Relaxed surfaces of S2W2N4Ge2Te6Mo3 (P3)

Miller indices refer to the conventional cell with roughly a = 6.1 Å, c = 25.6 Å. A slab's termination, or an adsorbate's site, needn't be the most stable one. Unless it was free, the lattice is the bulk crystal's, which may come from another functional.

A (0001) slab (4 Ge, 6 Mo, 8 N, 4 S, 12 Te and 4 W atoms), relaxed in r2SCAN with the first 20 atoms held:
38
Lattice="6.125 0 0 -3.0625 5.3044 0 0 0 35.0649" pbc="T T F"
S 0 0 15.002
S 3.065 0 15.003
S -1.533 2.654 15.003
S 1.53 2.65 15.003
W -0.001 1.768 16.604
W 3.062 1.768 16.604
W -1.531 4.421 16.604
W 1.532 4.419 16.604
N 0 0 17.794
N 3.064 0 17.795
N -1.532 2.654 17.795
N 1.53 2.651 17.795
Ge 0 0 19.653
Ge 3.064 0 19.655
Ge -1.532 2.654 19.655
Ge 1.53 2.651 19.655
N 1.532 0.882 20.211
N 4.595 0.886 20.211
N 0 3.536 20.214
N 3.06 3.536 20.211
Te 2.041 0 7.374
Te -1.021 1.768 7.374
Te 2.042 3.537 7.374
Mo 4.083 0 9.173
Mo 1.021 1.768 9.173
Mo -2.041 3.536 9.173
Te 2.04 0 10.974
Te -1.02 1.767 10.974
Te 2.042 3.537 10.974
Te 1.02 1.769 24.104
Te -2.04 3.536 24.104
Te 1.02 5.303 24.104
Mo 2.041 0 25.904
Mo -1.021 1.768 25.904
Mo 2.042 3.536 25.904
Te 4.083 0 27.704
Te 1.021 1.768 27.704
Te -2.041 3.536 27.704

A (0001) slab (4 Ge, 6 Mo, 8 N, 4 S, 12 Te and 4 W atoms), relaxed in r2SCAN with the first 13 atoms held:
38
Lattice="6.125 0 0 -3.0625 5.3044 0 0 0 34.9797" pbc="T T F"
Te 2.041 0 14.766
Te -1.021 1.768 14.766
Te 2.042 3.536 14.766
Mo 4.083 0 16.565
Mo 1.021 1.768 16.565
Mo -2.042 3.536 16.565
Te 2.04 0 18.364
Te -1.02 1.767 18.364
Te 2.042 3.537 18.364
S 0 0 22.397
S 3.065 0 22.399
S -1.533 2.654 22.399
S 1.53 2.65 22.399
Te 4.083 0 7.368
Te 1.021 1.768 7.368
Te -2.042 3.536 7.368
Mo 2.042 0 9.168
Mo -1.021 1.768 9.168
Mo 2.042 3.536 9.168
Te 4.083 0 10.969
Te 1.021 1.768 10.969
Te -2.042 3.536 10.969
W -0.001 1.768 24
W 3.062 1.768 24
W -1.531 4.421 24
W 1.532 4.42 24
N 0 0 25.189
N 3.063 0 25.19
N -1.532 2.653 25.19
N 1.531 2.651 25.19
Ge 0 0 27.049
Ge 3.063 0 27.05
Ge -1.531 2.652 27.05
Ge 1.531 2.652 27.05
N 1.531 0.884 27.607
N 4.594 0.884 27.607
N 0 3.536 27.607
N 3.062 3.536 27.607
